Relaxed surfaces of CsVN2 (Fd-3m)

Miller indices refer to the conventional cell with roughly a = 8.4 Å. A slab's termination, or an adsorbate's site, needn't be the most stable one. Unless it was free, the lattice is the bulk crystal's, which may come from another functional.

A (111) slab (12 Cs, 24 N and 12 V atoms), relaxed in r2SCAN:
48
Lattice="5.8811 0 0 0 10.1863 0 0 0 30.7856" pbc="T T F"
N 1.47 0.83 8.386
Cs 4.411 1.929 8.398
Cs 1.47 8.035 8.713
V 1.47 0.934 10.023
V 4.411 6.003 10.086
N 4.411 7.714 10.362
N 1.47 2.708 10.579
N 2.973 5.22 10.618
N 5.848 5.22 10.618
N 2.987 0.074 10.678
N 5.835 0.074 10.678
V 1.47 4.316 11.193
V 4.411 9.396 11.185
Cs 4.411 2.601 12.246
Cs 1.47 7.692 12.396
N 1.47 4.311 12.957
N 4.411 9.248 13.031
Cs 1.47 0.901 13.578
Cs 4.411 5.94 13.64
V 1.47 4.249 14.79
V 4.411 9.333 14.801
N 4.411 0.849 15.393
N 0.005 3.407 15.354
N 2.936 3.407 15.354
N 1.47 5.942 15.393
N 0.005 8.477 15.432
N 2.936 8.477 15.432
V 4.411 2.551 15.985
V 1.47 7.635 15.995
Cs 4.411 5.944 17.145
Cs 1.47 0.797 17.207
N 4.411 2.637 17.754
N 1.47 7.573 17.829
Cs 1.47 4.192 18.39
Cs 4.411 9.283 18.54
V 4.411 2.488 19.601
V 1.47 7.568 19.593
N 2.987 1.624 20.108
N 5.835 1.624 20.108
N 2.973 6.664 20.168
N 5.848 6.664 20.168
N 1.47 9.176 20.206
N 4.411 4.17 20.423
V 4.411 5.881 20.699
V 1.47 0.763 20.762
Cs 1.47 3.849 22.073
N 1.47 0.868 22.4
Cs 4.411 9.955 22.388

A (111) slab (6 Cs, 12 N and 6 V atoms), relaxed in r2SCAN with the first 8 atoms held:
24
Lattice="5.8811 0 0 -2.9405 5.0932 0 0 0 29.5851" pbc="T T F"
V -1.47 4.244 12.992
N 1.47 0.849 13.592
N 0 3.395 13.592
N 2.941 3.395 13.592
V 1.47 2.547 14.192
Cs 4.411 0.849 15.393
N 1.47 2.547 15.993
Cs -1.47 4.244 16.593
V 4.411 0.849 8.326
N 2.982 0.024 8.849
N 5.839 0.024 8.849
N 4.411 2.498 8.849
V -1.47 4.244 9.398
Cs 1.47 2.547 10.285
N -1.47 4.244 11.108
Cs 4.411 0.849 11.849
V 1.47 2.547 17.881
N 0.034 1.717 18.492
N 2.907 1.717 18.492
N 1.47 4.205 18.492
V 4.411 0.849 19.135
Cs -1.47 4.244 20.069
N 4.411 0.849 20.81
Cs 1.47 2.547 21.337

A (110) slab (8 Cs, 16 N and 8 V atoms), relaxed in r2SCAN:
32
Lattice="5.8811 0 0 0 8.3171 0 0 0 28.1421" pbc="T T F"
Cs 1.47 6.164 7.767
N 4.411 6.089 8.478
N 0.055 8.274 9.63
N 2.885 8.274 9.63
V 1.47 0.914 9.712
V 4.411 7.152 9.736
Cs 4.411 3.376 9.78
N 1.47 2.17 10.959
N 4.411 6.24 11.308
Cs 1.47 7.016 12.449
V 1.47 3.088 12.549
Cs 4.411 0.969 12.586
N 2.945 4.109 12.664
N 5.877 4.109 12.664
V 4.411 5.129 12.716
N 1.47 1.933 13.881
N 4.411 6.092 14.262
V 1.47 0.97 15.426
N 0.005 8.267 15.478
N 2.936 8.267 15.478
Cs 1.47 5.128 15.556
V 4.411 7.246 15.593
Cs 4.411 2.857 15.693
N 1.47 2.082 16.834
N 4.411 6.329 17.183
V 1.47 2.994 18.406
V 4.411 5.073 18.43
Cs 1.47 7.535 18.362
N 2.996 4.116 18.512
N 5.826 4.116 18.512
N 1.47 1.93 19.664
Cs 4.411 2.006 20.375

A (331) slab (24 Cs, 48 N and 24 V atoms), relaxed in r2SCAN with the first 34 atoms held:
96
Lattice="11.7621 0 0 2.9405 12.8175 0 0 0 27.8284" pbc="T T F"
N 1.47 3.71 12.006
N 7.351 3.71 12.006
Cs 7.351 9.107 12.245
Cs 13.232 9.107 12.245
V 4.411 7.083 12.722
V 10.292 7.083 12.722
N 2.941 6.071 12.96
N 5.881 6.071 12.96
N 8.822 6.071 12.96
N 11.762 6.071 12.96
N 7.351 12.48 12.96
N 13.232 12.48 12.96
V 1.47 5.06 13.199
V 7.351 5.06 13.199
Cs 4.411 3.036 13.676
Cs 10.292 3.036 13.676
N 4.411 8.433 13.914
N 10.292 8.433 13.914
Cs 1.47 1.012 14.153
Cs 7.351 1.012 14.153
V 7.351 11.806 14.63
V 13.232 11.806 14.63
N 1.47 4.385 14.868
N 7.351 4.385 14.868
N 2.941 10.794 14.868
N 5.881 10.794 14.868
N 8.822 10.794 14.868
N 11.762 10.794 14.868
V 4.411 9.782 15.107
V 10.292 9.782 15.107
Cs 7.351 7.758 15.584
Cs 13.232 7.758 15.584
N 4.411 0.337 15.822
N 10.292 0.337 15.822
Cs 1.423 0.006 8.421
Cs 7.466 0.004 8.449
N 4.42 7.022 8.462
Cs 4.422 3.447 8.933
V 7.439 10.341 8.938
N 3.095 9.625 9.035
V 13.328 10.332 8.964
N 6.181 9.233 9.13
N 9.052 9.571 9.057
N 11.98 9.168 9.157
N 1.449 2.989 9.26
N 7.382 2.989 9.265
V 4.5 8.363 9.375
V 10.385 8.488 9.43
Cs 1.795 6.122 9.797
Cs 7.111 6.101 9.797
Cs 10.306 3.932 9.949
N 7.346 11.714 9.97
N 13.167 11.73 9.962
V 1.483 2.363 10.796
V 7.346 2.36 10.801
N 2.993 1.279 10.962
N 5.848 1.268 10.979
N 8.875 1.299 11.022
N 11.732 1.277 11.007
N 10.263 7.816 10.979
N 4.4 7.833 11.113
V 4.41 0.315 11.251
V 10.296 0.321 11.261
Cs 4.42 11.13 11.722
Cs 10.29 11.195 11.803
Cs 4.412 5.67 16.025
Cs 10.283 5.735 16.106
V 1.466 3.726 16.568
V 7.352 3.733 16.577
N 10.303 9.032 16.715
N 2.887 2.748 16.806
N 5.914 2.78 16.849
N 11.793 2.771 16.822
N 4.439 9.049 16.849
N 8.769 2.769 16.866
V 4.416 1.688 17.028
V 10.279 1.684 17.033
Cs 1.456 0.115 17.88
N 1.536 5.135 17.867
N 7.356 5.151 17.858
Cs 12.908 10.744 18.031
Cs 7.591 10.764 18.031
V 4.317 8.377 18.398
V 10.203 8.502 18.453
N 4.38 1.059 18.564
N 10.313 1.059 18.569
N 8.522 7.632 18.699
N 2.723 7.697 18.671
N 11.608 7.241 18.793
N 5.65 7.294 18.771
Cs 7.34 0.601 18.895
V 7.263 6.524 18.89
V 13.137 6.533 18.865
Cs 4.296 4.044 19.38
Cs 10.339 4.042 19.408
N 10.282 9.843 19.367
